Relaxed structures from a DFT study of Ni on B's site in BN (F-43m)

They can include metastable forms and reference structures, such as a clean host or a free molecule. Learned potentials proposed many of the starting structures, and made any amorphous part.

A periodic cell (B127N128Ni, charge +1, net moment 2 μB), relaxed in HSE06:
256
Lattice="-7.1926 7.1926 7.1926 7.1926 -7.1926 7.1926 7.1926 7.1926 -7.1926" pbc="T T T"
B 7.171 5.363 -5.363
B 5.35 7.198 -5.349
N 4.494 4.495 -4.494
N 8.094 4.483 -4.482
N 6.288 6.294 -4.488
N 4.466 8.096 -4.466
B 3.596 3.597 -3.597
B 7.186 3.586 -3.585
B 5.387 5.39 -3.586
B 3.58 7.192 -3.58
N 4.501 2.7 -2.7
N 8.09 2.695 -2.694
N 2.699 4.5 -2.699
N 6.293 4.495 -2.695
N 4.492 6.294 -2.693
N 2.689 8.091 -2.689
B 3.611 1.805 -1.805
B 7.191 1.796 -1.795
B 10.783 1.801 -1.8
B 1.805 3.611 -1.802
B 5.396 3.598 -1.795
B 8.987 3.596 -1.796
B 3.597 5.397 -1.795
B 7.191 5.394 -1.794
B 1.793 7.192 -1.794
B 5.393 7.192 -1.794
B 3.594 8.988 -1.795
N 1.045 1.012 -1.012
N 4.497 0.9 -0.9
N 8.091 0.899 -0.898
N 11.688 0.896 -0.895
N 2.725 2.725 -0.902
N 6.293 2.697 -0.898
N 9.888 2.698 -0.899
N 0.899 4.497 -0.899
N 4.502 4.503 -0.898
N 8.09 4.496 -0.899
N 2.696 6.294 -0.897
N 6.294 6.295 -0.898
N 0.897 8.091 -0.897
N 4.494 8.091 -0.898
N 2.697 9.888 -0.898
B 3.605 0.001 0
B 7.192 0 0.001
B 10.78 -0.002 0.003
B 1.842 1.841 -0.005
B 5.397 1.799 0.001
B 8.987 1.798 0
B 0.001 3.604 0.003
B 3.611 3.612 0.001
B 7.192 3.596 0.001
B 1.798 5.397 0.001
B 5.397 5.398 0.001
B -0.001 7.192 0.001
B 3.595 7.192 0.001
B 1.797 8.987 0
N 4.495 -0.899 0.9
N 8.09 -0.898 0.899
N 11.683 -0.9 0.9
N 2.703 0.903 0.899
N 6.293 0.897 0.898
N 9.887 0.899 0.901
N 0.899 2.701 0.9
N 4.498 2.699 0.899
N 8.091 2.696 0.898
N -0.901 4.497 0.901
N 2.698 4.499 0.9
N 6.294 4.496 0.899
N 0.897 6.294 0.899
N 4.495 6.295 0.9
N -0.899 8.091 0.898
N 2.696 8.092 0.899
N 0.898 9.889 0.9
N 0.995 -0.996 0.997
N -1.013 1.012 1.047
B 3.607 -1.8 1.801
B 7.191 -1.796 1.796
B 10.78 -1.802 1.802
B 1.828 0.02 1.83
B 5.397 0 1.799
B 8.987 -0.001 1.8
B -0.007 1.841 1.844
B 3.604 1.805 1.803
B 7.192 1.794 1.795
B 10.773 1.802 1.807
B -1.804 3.611 1.807
B 1.801 3.604 1.802
B 5.396 3.595 1.796
B 8.988 3.597 1.797
B 0 5.397 1.8
B 3.594 5.397 1.796
B 7.192 5.394 1.796
B -1.795 7.192 1.795
B 1.795 7.193 1.796
B 5.393 7.193 1.796
B -0.002 8.987 1.799
B 3.596 8.989 1.796
B 1.799 10.778 1.801
N 4.496 -2.698 2.699
N 8.09 -2.693 2.694
N 2.709 -0.902 2.711
N 6.292 -0.899 2.698
N 9.885 -0.899 2.7
N 0.898 0.903 2.705
N 4.496 0.899 2.698
N 8.09 0.897 2.697
N -0.904 2.725 2.727
N 2.697 2.698 2.698
N 6.293 2.689 2.69
N 9.884 2.7 2.701
N -2.701 4.5 2.701
N 0.898 4.499 2.7
N 4.492 4.493 2.693
N 8.091 4.493 2.694
N -0.899 6.294 2.697
N 2.692 6.294 2.694
N 6.292 6.292 2.696
N -2.691 8.091 2.69
N 0.898 8.092 2.698
N 4.494 8.092 2.697
N -0.9 9.888 2.698
N 2.697 9.888 2.699
B 3.595 -3.596 3.597
B 7.19 -3.585 3.585
B 1.799 -1.8 3.608
B 5.395 -1.796 3.597
B 8.988 -1.796 3.596
B -0.002 0.001 3.607
B 3.605 0.006 3.607
B 7.192 -0.001 3.597
B -1.807 1.805 3.613
B 1.801 1.805 3.606
B 5.396 1.795 3.595
B 8.987 1.795 3.598
B -3.598 3.597 3.597
B 0 3.612 3.612
B 3.594 3.596 3.596
B 7.192 3.581 3.581
B -1.796 5.397 3.598
B 1.795 5.397 3.596
B 5.389 5.386 3.582
B -3.582 7.192 3.581
B -0.001 7.192 3.597
B 3.584 7.194 3.585
B -1.796 8.988 3.595
B 1.795 8.989 3.597
N 4.495 -4.496 4.496
N 8.098 -4.476 4.476
N 2.697 -2.698 4.498
N 6.292 -2.696 4.495
N 0.898 -0.899 4.497
N 4.497 -0.899 4.498
N 8.089 -0.899 4.497
N -0.901 0.9 4.498
N 2.697 0.899 4.498
N 6.293 0.898 4.496
N -2.702 2.7 4.502
N 0.898 2.699 4.5
N 4.491 2.691 4.493
N 8.09 2.693 4.494
N -4.496 4.495 4.495
N -0.899 4.503 4.504
N 2.691 4.493 4.494
N 6.289 4.466 4.468
N -2.694 6.294 4.494
N 0.898 6.295 4.497
N 4.475 6.286 4.476
N -4.467 8.096 4.468
N -0.899 8.091 4.496
N 2.695 8.092 4.495
B 7.197 -5.36 5.361
B 5.391 -3.591 5.392
B 3.596 -1.796 5.397
B 7.191 -1.796 5.395
B 1.797 0 5.399
B 5.396 0.001 5.397
B -0.001 1.799 5.399
B 3.594 1.795 5.397
B 7.192 1.795 5.394
B -1.797 3.598 5.398
B 1.794 3.595 5.398
B 5.386 3.58 5.388
B 8.994 3.587 5.388
B 7.186 5.35 5.352
B -3.588 5.39 5.388
B 0 5.398 5.399
B 3.58 5.386 5.391
B -5.351 7.198 5.352
B -1.796 7.192 5.394
B 1.795 7.193 5.395
B 5.359 7.187 5.361
N 6.179 6.146 6.18
N 6.296 -4.496 6.297
N 4.494 -2.696 6.294
N 2.696 -0.899 6.294
N 6.293 -0.899 6.294
N 0.897 0.897 6.295
N 4.494 0.898 6.295
N -0.9 2.697 6.295
N 2.689 2.689 6.295
N 6.291 2.695 6.293
N -2.696 4.495 6.294
N 0.898 4.496 6.296
N 4.466 4.466 6.29
N 8.09 4.489 6.29
N -4.49 6.294 6.29
N -0.9 6.295 6.296
N 2.695 6.292 6.294
Ni 7.17 -7.171 7.172
B 5.359 -5.361 7.199
B 3.584 -3.585 7.192
B 1.795 -1.796 7.193
B 5.393 -1.796 7.193
B -0.001 0 7.193
B 3.595 -0.001 7.193
B -1.797 1.796 7.192
B 1.793 1.794 7.194
B 5.393 1.795 7.194
B -3.587 3.586 7.187
B -0.001 3.596 7.194
B 3.58 3.581 7.194
B 7.191 3.586 7.192
B 5.35 5.35 7.187
B -5.365 5.364 7.173
B -1.796 5.394 7.193
B 1.794 5.394 7.194
N 4.475 -4.476 8.099
N 2.692 -2.693 8.091
N 0.897 -0.898 8.092
N 4.495 -0.899 8.091
N -0.9 0.899 8.092
N 2.696 0.897 8.092
N -2.696 2.695 8.092
N 0.897 2.696 8.093
N 4.492 2.693 8.092
N -4.484 4.483 8.096
N -0.9 4.496 8.092
N 2.693 4.493 8.093
N 6.289 4.489 8.092
B 3.594 -1.796 8.989
B 1.798 -0.001 8.989
B -0.001 1.798 8.989
B 3.597 1.795 8.989
B -1.798 3.596 8.989
B 1.795 3.597 8.989
B 5.387 3.587 8.996
N 2.698 -0.899 9.887
N 0.899 0.9 9.889
N -0.901 2.698 9.889
N 2.699 2.7 9.885
B 1.801 -1.802 10.782
B 0.001 -0.002 10.782
B -1.802 1.801 10.784
B 1.805 1.803 10.775
N 0.899 -0.9 11.684
N -0.897 0.896 11.689

A periodic cell (B127N128Ni, net moment 3 μB), relaxed in HSE06:
256
Lattice="-7.1926 7.1926 7.1926 7.1926 -7.1926 7.1926 7.1926 7.1926 -7.1926" pbc="T T T"
B 7.209 5.361 -5.361
B 5.361 7.209 -5.361
N 4.497 4.498 -4.497
N 8.097 4.466 -4.466
N 6.295 6.295 -4.491
N 4.466 8.097 -4.466
B 3.6 3.6 -3.6
B 7.195 3.583 -3.583
B 5.395 5.395 -3.594
B 3.583 7.195 -3.583
N 4.503 2.702 -2.702
N 8.092 2.689 -2.689
N 2.702 4.503 -2.702
N 6.295 4.495 -2.695
N 4.494 6.295 -2.695
N 2.689 8.092 -2.689
B 3.61 1.806 -1.806
B 7.193 1.795 -1.795
B 10.787 1.797 -1.797
B 1.806 3.61 -1.806
B 5.398 3.599 -1.798
B 8.991 3.593 -1.794
B 3.599 5.399 -1.798
B 7.193 5.394 -1.797
B 1.794 7.193 -1.795
B 5.394 7.193 -1.797
B 3.593 8.991 -1.794
B 1.797 10.787 -1.797
N 1.026 1.027 -1.027
N 4.498 0.901 -0.901
N 8.091 0.897 -0.897
N 11.684 0.898 -0.898
N 2.726 2.726 -0.905
N 6.294 2.697 -0.899
N 9.887 2.698 -0.897
N 0.901 4.498 -0.901
N 4.503 4.503 -0.899
N 8.091 4.495 -0.898
N 2.697 6.294 -0.899
N 6.295 6.295 -0.899
N 0.897 8.091 -0.897
N 4.495 8.091 -0.898
N 2.697 9.888 -0.897
N 0.897 11.684 -0.898
Ni 0 0 0
B 3.599 0 0
B 7.192 0 0
B 10.785 0 0
B 1.831 1.831 -0.016
B 5.395 1.798 -0.001
B 8.989 1.798 0.001
B 0 3.599 0
B 3.609 3.609 -0.003
B 7.192 3.596 0
B 1.798 5.396 -0.001
B 5.398 5.398 -0.001
B 0 7.193 0
B 3.596 7.193 0
B 1.798 8.99 0.001
B 0 10.786 0
N 4.498 -0.901 0.901
N 8.091 -0.897 0.898
N 11.684 -0.898 0.898
N 2.701 0.898 0.898
N 6.293 0.897 0.898
N 9.887 0.901 0.901
N 0.897 2.701 0.898
N 4.497 2.698 0.897
N 8.091 2.697 0.899
N -0.901 4.498 0.901
N 2.697 4.498 0.897
N 6.294 4.495 0.898
N 0.897 6.294 0.898
N 4.495 6.294 0.898
N -0.898 8.091 0.898
N 2.697 8.091 0.899
N 0.901 9.887 0.901
N -0.898 11.684 0.898
N 1.027 -1.027 1.027
N -1.027 1.027 1.027
B 3.61 -1.806 1.806
B 7.193 -1.795 1.795
B 10.787 -1.797 1.798
B 1.831 -0.017 1.832
B 5.395 -0.001 1.798
B 8.989 0.001 1.798
B -0.017 1.832 1.832
B 3.598 1.797 1.798
B 7.192 1.795 1.795
B 10.775 1.806 1.806
B -1.807 3.61 1.806
B 1.797 3.598 1.798
B 5.394 3.593 1.794
B 8.986 3.599 1.798
B -0.001 5.396 1.798
B 3.593 5.394 1.794
B 7.191 5.394 1.797
B -1.795 7.193 1.795
B 1.794 7.192 1.795
B 5.394 7.192 1.797
B 0 8.99 1.798
B 3.599 8.987 1.798
B -1.798 10.787 1.797
B 1.806 10.775 1.806
N 4.503 -2.702 2.702
N 8.092 -2.689 2.689
N 2.726 -0.905 2.726
N 6.294 -0.899 2.697
N 9.887 -0.897 2.698
N 0.897 0.898 2.701
N 4.497 0.897 2.698
N 8.091 0.899 2.697
N -0.905 2.726 2.726
N 2.695 2.695 2.695
N 6.293 2.689 2.689
N 9.882 2.702 2.702
N -2.702 4.503 2.702
N 0.897 4.498 2.698
N 4.49 4.491 2.69
N 8.09 4.495 2.695
N -0.899 6.294 2.697
N 2.689 6.293 2.689
N 6.291 6.292 2.695
N -2.69 8.092 2.689
N 0.898 8.091 2.697
N 4.494 8.09 2.695
N -0.898 9.888 2.698
N 2.702 9.882 2.702
B 3.6 -3.6 3.6
B 7.195 -3.584 3.584
B 1.806 -1.806 3.61
B 5.398 -1.798 3.6
B 8.991 -1.794 3.593
B 0 0 3.6
B 3.609 -0.003 3.609
B 7.192 0 3.596
B -1.807 1.806 3.61
B 1.797 1.797 3.598
B 5.394 1.794 3.593
B 8.986 1.798 3.6
B -3.601 3.6 3.6
B -0.003 3.609 3.609
B 3.592 3.592 3.592
B 7.19 3.583 3.584
B -1.799 5.399 3.6
B 1.794 5.394 3.593
B 5.386 5.386 3.583
B -3.584 7.195 3.584
B 0 7.193 3.596
B 3.583 7.19 3.584
B -1.794 8.991 3.593
B 1.798 8.987 3.6
N 4.497 -4.498 4.498
N 8.097 -4.467 4.467
N 2.702 -2.702 4.503
N 6.295 -2.695 4.495
N 0.901 -0.901 4.498
N 4.503 -0.899 4.503
N 8.091 -0.898 4.496
N -0.901 0.901 4.498
N 2.698 0.897 4.498
N 6.294 0.898 4.496
N -2.702 2.702 4.503
N 0.897 2.698 4.498
N 4.49 2.69 4.491
N 8.09 2.695 4.495
N -4.498 4.498 4.498
N -0.9 4.503 4.503
N 2.689 4.491 4.491
N 6.287 4.466 4.467
N -2.695 6.295 4.495
N 0.898 6.294 4.496
N 4.466 6.288 4.467
N -4.467 8.097 4.467
N -0.899 8.091 4.496
N 2.695 8.09 4.495
B 7.209 -5.361 5.361
B 5.395 -3.594 5.395
B 3.599 -1.798 5.399
B 7.193 -1.797 5.394
B 1.798 -0.001 5.396
B 5.398 -0.001 5.398
B -0.001 1.798 5.396
B 3.593 1.794 5.395
B 7.191 1.797 5.394
B -1.799 3.599 5.399
B 1.794 3.593 5.395
B 5.386 3.583 5.386
B -3.595 5.395 5.395
B -0.001 5.398 5.398
B 3.582 5.386 5.386
B 7.176 5.361 5.361
B -5.361 7.209 5.361
B -1.797 7.193 5.394
B 1.797 7.192 5.394
B 5.361 7.176 5.361
N 6.166 6.166 6.166
N 6.295 -4.492 6.295
N 4.494 -2.695 6.295
N 2.697 -0.899 6.294
N 6.295 -0.899 6.295
N 0.897 0.897 6.294
N 4.495 0.898 6.294
N -0.899 2.697 6.294
N 2.689 2.689 6.293
N 6.291 2.695 6.292
N -2.695 4.495 6.295
N 0.898 4.495 6.294
N 4.466 4.467 6.288
N -4.492 6.295 6.295
N -0.899 6.295 6.295
N 2.694 6.292 6.292
B 5.361 -5.361 7.209
B 3.583 -3.584 7.195
B 1.794 -1.795 7.193
B 5.394 -1.797 7.194
B 0 0 7.193
B 3.596 0 7.193
B -1.795 1.795 7.193
B 1.794 1.795 7.192
B 5.394 1.797 7.192
B -3.584 3.583 7.195
B 0 3.596 7.193
B 3.583 3.583 7.19
B -5.361 5.361 7.209
B -1.797 5.394 7.194
B 1.797 5.394 7.192
B 5.361 5.361 7.176
N 4.466 -4.467 8.098
N 2.689 -2.689 8.092
N 0.897 -0.897 8.092
N 4.495 -0.898 8.091
N -0.898 0.897 8.092
N 2.697 0.899 8.091
N -2.69 2.689 8.092
N 0.898 2.697 8.091
N 4.494 2.695 8.09
N -4.467 4.466 8.098
N -0.899 4.495 8.091
N 2.695 4.495 8.09
B 3.593 -1.794 8.991
B 1.798 0.001 8.99
B 0 1.798 8.99
B 3.599 1.798 8.987
B -1.794 3.593 8.991
B 1.798 3.599 8.987
N 2.697 -0.897 9.888
N 0.901 0.901 9.888
N -0.898 2.698 9.888
N 2.702 2.702 9.882
B 1.797 -1.797 10.787
B 0 0 10.786
B -1.798 1.797 10.787
B 1.806 1.806 10.775
N 0.897 -0.898 11.684
N -0.898 0.898 11.684

A periodic cell (B127N128Ni, charge -1, net moment 2 μB), relaxed in HSE06:
256
Lattice="-7.1926 7.1926 7.1926 7.1926 -7.1926 7.1926 7.1926 7.1926 -7.1926" pbc="T T T"
B 5.359 7.231 -5.359
N 4.5 4.501 -4.5
N 8.099 4.464 -4.464
N 6.295 6.299 -4.492
N 4.449 8.102 -4.449
B 3.603 3.603 -3.603
B 7.198 3.586 -3.586
B 5.399 5.401 -3.601
B 3.578 7.2 -3.579
N 4.505 2.704 -2.705
N 8.093 2.688 -2.688
N 2.703 4.505 -2.704
N 6.296 4.496 -2.696
N 4.494 6.297 -2.694
N 2.683 8.093 -2.683
B 7.194 1.795 -1.795
B 10.793 1.793 -1.791
B 1.807 3.607 -1.807
B 5.399 3.601 -1.801
B 8.992 3.592 -1.793
B 3.6 5.399 -1.8
B 7.194 5.395 -1.799
B 1.792 7.194 -1.792
B 5.393 7.195 -1.798
B 3.589 8.993 -1.791
B 1.793 10.791 -1.793
N 4.498 0.902 -0.902
N 8.091 0.898 -0.897
N 11.685 0.897 -0.893
N 2.728 2.728 -0.907
N 6.294 2.698 -0.899
N 9.886 2.698 -0.896
N 0.901 4.498 -0.901
N 4.504 4.504 -0.9
N 8.09 4.496 -0.898
N 2.696 6.294 -0.898
N 6.295 6.296 -0.899
N 0.895 8.091 -0.896
N 4.494 8.091 -0.897
N 2.697 9.887 -0.895
N 0.898 11.68 -0.899
Ni -0.038 0.038 0.038
B 7.192 0 0.001
B 10.792 0.001 0.001
B 1.82 1.815 -0.032
B 5.393 1.798 -0.002
B 8.99 1.799 0.002
B -0.002 3.593 0.001
B 3.606 3.607 -0.006
B 7.192 3.597 0
B 1.797 5.393 -0.001
B 5.397 5.398 -0.002
B -0.001 7.193 0.001
B 3.596 7.192 0.001
B 1.797 8.991 0.003
B 0.001 10.791 -0.002
N 4.498 -0.902 0.902
N 8.091 -0.897 0.898
N 11.685 -0.893 0.897
N 2.7 0.895 0.895
N 6.293 0.897 0.897
N 9.885 0.903 0.903
N 0.893 2.7 0.897
N 4.496 2.697 0.895
N 8.089 2.698 0.899
N -0.903 4.5 0.903
N 2.696 4.496 0.896
N 6.292 4.495 0.897
N 0.896 6.294 0.898
N 4.495 6.293 0.898
N -0.897 8.092 0.897
N 2.697 8.09 0.9
N 0.902 9.887 0.902
N -0.895 11.684 0.895
N -1.078 1.078 1.078
B 7.194 -1.795 1.795
B 10.793 -1.792 1.793
B 1.82 -0.032 1.816
B 5.393 -0.003 1.798
B 8.99 0.002 1.799
B -0.039 1.833 1.833
B 3.591 1.792 1.792
B 7.19 1.794 1.794
B 10.771 1.812 1.812
B -1.812 3.614 1.812
B 1.791 3.592 1.793
B 5.391 3.591 1.793
B 8.983 3.603 1.801
B -0.003 5.394 1.799
B 3.591 5.392 1.793
B 7.189 5.395 1.799
B -1.795 7.195 1.794
B 1.794 7.191 1.795
B 5.394 7.19 1.799
B 0.002 8.992 1.798
B 3.601 8.985 1.801
B -1.792 10.794 1.792
B 1.809 10.777 1.806
B 0.031 12.565 1.816
N 4.505 -2.705 2.705
N 8.093 -2.688 2.689
N 2.728 -0.907 2.728
N 6.294 -0.899 2.698
N 9.886 -0.896 2.698
N 0.893 0.897 2.7
N 4.496 0.895 2.697
N 8.089 0.899 2.698
N -0.91 2.744 2.744
N 2.692 2.692 2.693
N 6.291 2.686 2.686
N 9.876 2.706 2.706
N -2.707 4.509 2.707
N 0.895 4.498 2.698
N 4.488 4.488 2.687
N 8.087 4.495 2.694
N -0.899 6.296 2.698
N 2.688 6.292 2.689
N 6.29 6.29 2.694
N -2.687 8.094 2.686
N 0.899 8.091 2.698
N 4.496 8.088 2.696
N -0.896 9.889 2.697
N 2.704 9.88 2.705
B 3.603 -3.603 3.604
B 7.198 -3.586 3.586
B 1.807 -1.807 3.607
B 5.399 -1.801 3.601
B 8.992 -1.793 3.592
B -0.002 0.001 3.593
B 3.606 -0.006 3.607
B 7.192 0 3.597
B -1.812 1.812 3.614
B 1.791 1.793 3.592
B 5.391 1.792 3.591
B 8.983 1.801 3.603
B -3.605 3.605 3.605
B -0.008 3.614 3.614
B 3.589 3.589 3.589
B 7.185 3.583 3.583
B -1.801 5.402 3.603
B 1.793 5.393 3.592
B 5.386 5.383 3.585
B -3.584 7.199 3.583
B 0 7.193 3.597
B 3.586 7.186 3.586
B -1.793 8.994 3.591
B 1.8 8.986 3.601
N 4.5 -4.5 4.501
N 8.099 -4.465 4.464
N 2.703 -2.704 4.505
N 6.296 -2.696 4.496
N 0.901 -0.901 4.498
N 4.504 -0.9 4.504
N 8.09 -0.898 4.496
N -0.903 0.903 4.5
N 2.696 0.896 4.497
N 6.292 0.897 4.495
N -2.707 2.706 4.509
N 0.895 2.698 4.499
N 4.488 2.687 4.488
N 8.087 2.694 4.495
N -4.5 4.5 4.5
N -0.901 4.509 4.51
N 2.687 4.489 4.489
N 6.287 4.459 4.459
N -2.695 6.298 4.495
N 0.898 6.294 4.496
N 4.464 6.286 4.464
N -4.46 8.098 4.459
N -0.898 8.092 4.495
N 2.696 8.089 4.496
B 5.399 -3.601 5.401
B 3.6 -1.8 5.399
B 7.194 -1.799 5.395
B 1.797 -0.002 5.394
B 5.397 -0.002 5.398
B -0.003 1.799 5.394
B 3.591 1.793 5.392
B 7.189 1.799 5.395
B -1.801 3.603 5.402
B 1.793 3.592 5.393
B 5.386 3.585 5.383
B -3.599 5.4 5.4
B -0.002 5.4 5.4
B 3.585 5.385 5.386
B 7.17 5.369 5.37
B -5.37 7.215 5.37
B -1.799 7.195 5.395
B 1.799 7.191 5.395
B 5.377 7.161 5.372
B -3.585 8.999 5.383
N 6.177 6.154 6.154
N -6.154 8.208 6.154
N 6.295 -4.492 6.3
N 4.494 -2.694 6.297
N 2.696 -0.898 6.294
N 6.295 -0.899 6.296
N 0.896 0.898 6.294
N 4.494 0.898 6.293
N -0.899 2.698 6.296
N 2.688 2.688 6.292
N 6.29 2.694 6.29
N -2.695 4.495 6.298
N 0.898 4.496 6.295
N 4.464 4.464 6.286
N -4.488 6.294 6.294
N -0.899 6.297 6.297
N 2.694 6.291 6.292
B 5.359 -5.359 7.231
B 3.578 -3.579 7.2
B 1.792 -1.792 7.194
B 5.393 -1.798 7.195
B -0.001 0.001 7.193
B 3.596 0.001 7.192
B -1.795 1.794 7.195
B 1.794 1.795 7.191
B 5.394 1.799 7.19
B -3.584 3.583 7.2
B 0 3.597 7.193
B 3.586 3.586 7.186
B -5.37 5.369 7.215
B -1.799 5.395 7.195
B 1.799 5.395 7.191
B 5.377 5.372 7.161
B -3.599 7.191 7.191
N 4.448 -4.449 8.102
N 2.683 -2.683 8.093
N 0.895 -0.896 8.091
N 4.494 -0.897 8.092
N -0.897 0.897 8.092
N 2.697 0.9 8.09
N -2.687 2.686 8.094
N 0.899 2.698 8.091
N 4.496 2.696 8.088
N -4.459 4.459 8.098
N -0.898 4.495 8.093
N 2.696 4.496 8.089
N -6.154 6.154 8.208
B 3.589 -1.791 8.993
B 1.797 0.003 8.991
B 0.002 1.798 8.992
B 3.601 1.801 8.985
B -1.793 3.591 8.994
B 1.8 3.601 8.986
B -3.585 5.383 8.999
N 2.697 -0.895 9.887
N 0.902 0.902 9.887
N -0.896 2.697 9.889
N 2.704 2.704 9.88
B 1.793 -1.793 10.791
B 0.001 -0.002 10.792
B -1.792 1.792 10.794
B 1.809 1.806 10.777
N 0.898 -0.899 11.68
N -0.895 0.895 11.684
B 0.031 1.815 12.565
